Relaxed surfaces of AlIn2P3 (Imm2)

Miller indices refer to the conventional cell with roughly a = 4.1 Å, b = 12.2 Å, c = 5.8 Å. A slab's termination, or an adsorbate's site, needn't be the most stable one. Unless it was free, the lattice is the bulk crystal's, which may come from another functional.

A (010) slab (3 Al, 6 In and 9 P atoms), relaxed in r2SCAN:
18
Lattice="4.0676 0 0 0 5.7597 0 0 0 30.557" pbc="T T F"
P 2.034 1.574 7.032
In 0 0.27 7.636
Al 2.034 2.746 9.081
P 0 4.038 9.188
P 2.034 1.422 11.079
In 0 5.643 11.212
In 2.034 2.752 13.258
P 0 4.278 13.355
P 2.034 1.171 15.279
Al 0 5.647 15.279
P 0 4.278 17.202
In 2.034 2.752 17.299
In 0 5.643 19.345
P 2.034 1.422 19.478
P 0 4.038 21.369
Al 2.034 2.746 21.476
In 0 0.27 22.921
P 2.034 1.574 23.525

A (100) slab (6 Al, 12 In and 18 P atoms), relaxed in r2SCAN:
36
Lattice="5.7597 0 0 0 12.2098 0 0 0 24.509" pbc="T T F"
P 4.288 1.89 6.919
P 4.288 10.32 6.919
P 4.06 6.105 7.061
In 5.395 4.046 7.579
In 5.395 8.164 7.579
Al 5.392 0 7.68
In 2.918 1.998 9.085
Al 2.926 6.105 9.138
In 2.918 10.212 9.085
P 1.564 4.16 9.197
P 1.564 8.049 9.197
P 1.327 0 9.299
P 4.412 1.932 11.196
P 4.194 6.105 11.194
P 4.412 10.278 11.196
Al 0.023 0 11.313
In 0.034 4.089 11.27
In 0.034 8.12 11.27
In 2.913 2.016 13.239
Al 2.903 6.105 13.196
In 2.913 10.194 13.239
P 1.314 0 13.315
P 1.532 4.173 13.313
P 1.532 8.037 13.313
P 4.207 6.105 15.21
P 4.443 1.945 15.312
P 4.443 10.265 15.312
Al 0.046 0 15.371
In 0.039 4.107 15.424
In 0.039 8.102 15.424
Al 2.512 6.105 16.829
In 2.515 2.059 16.93
In 2.515 10.151 16.93
P 1.18 0 17.448
P 1.409 4.215 17.59
P 1.409 7.995 17.59

A (132) slab (6 Al, 12 In and 18 P atoms), relaxed in r2SCAN with the first 12 atoms held:
36
Lattice="7.0498 0 0 0.0059 9.9677 0 0 0 24.7337" pbc="T T F"
P 4.788 4.272 11.241
In 7.045 0.029 11.334
Al 4.727 6.675 11.349
In 2.402 3.352 11.366
P 6.958 7.458 11.359
P 2.425 0.812 11.458
P 3.615 7.592 13.276
Al 3.548 0.028 13.384
P 5.779 0.81 13.395
In 5.872 3.35 13.37
In 1.228 6.672 13.401
P 1.251 4.133 13.493
P 2.374 0.674 7.071
P 4.938 4.009 7.146
P 0.157 7.635 7.059
In 2.665 3.081 7.683
In 5.089 6.452 7.684
Al 0.318 9.845 7.758
P 5.923 0.994 9.23
Al 5.873 3.396 9.24
In 1.159 6.709 9.235
In 3.539 0.026 9.263
P 1.071 4.158 9.308
P 3.584 7.46 9.431
P 2.407 0.95 15.293
P 4.583 4.161 15.413
In 0.014 0.057 15.529
Al 2.358 3.351 15.462
In 4.662 6.7 15.483
P 0.055 7.471 15.543
Al 1.552 6.4 16.963
In 6.206 3.149 17.055
In 3.817 9.797 17.081
P 1.42 4.139 17.488
P 3.523 7.377 17.682
P 6.036 0.763 17.786

A (110) slab (8 Al, 16 In and 24 P atoms), relaxed in r2SCAN:
48
Lattice="5.7597 0 0 0 12.8695 0 0 0 29.7763" pbc="T T F"
In 3.166 3.722 7.022
P 4.855 6.364 7.651
P 4.264 11.049 8.209
In 5.394 8.784 8.331
P 0.897 5.15 8.358
Al 2.855 6.38 9.255
P 4.241 1.899 9.427
Al 5.328 12.695 9.476
P 1.647 8.343 9.773
In 2.889 10.465 10.319
In 5.665 3.853 10.352
P 1.257 12.29 11.06
P 4.081 5.719 11.176
In 2.88 1.379 11.544
In 5.732 7.65 11.67
P 1.448 3.33 12.325
P 4.381 9.764 12.293
Al 2.798 5.132 13.05
Al 5.722 11.595 12.967
P 4.32 0.557 13.518
P 1.449 6.983 13.619
In 2.825 9.055 14.192
In 5.714 2.564 14.252
P 4.135 4.476 14.919
P 1.255 10.971 14.858
In 2.834 0.013 15.524
In 5.705 6.392 15.584
P 4.329 8.464 16.157
P 1.441 2.021 16.258
Al 5.678 10.315 16.727
Al 2.842 3.853 16.809
P 1.501 5.684 17.483
P 4.328 12.117 17.451
In 2.852 7.798 18.107
In 0 1.199 18.232
P 1.201 9.728 18.6
P 4.137 3.157 18.716
In 2.785 11.595 19.425
In 0.009 4.982 19.458
P 4.527 7.105 20.003
P 1.361 0.679 20.35
Al 2.448 2.752 20.3
Al 5.735 9.068 20.521
In 2.515 6.664 21.445
P 3.776 10.297 21.418
P 1.385 4.398 21.567
P 1.976 9.083 22.126
In 0.286 11.725 22.754
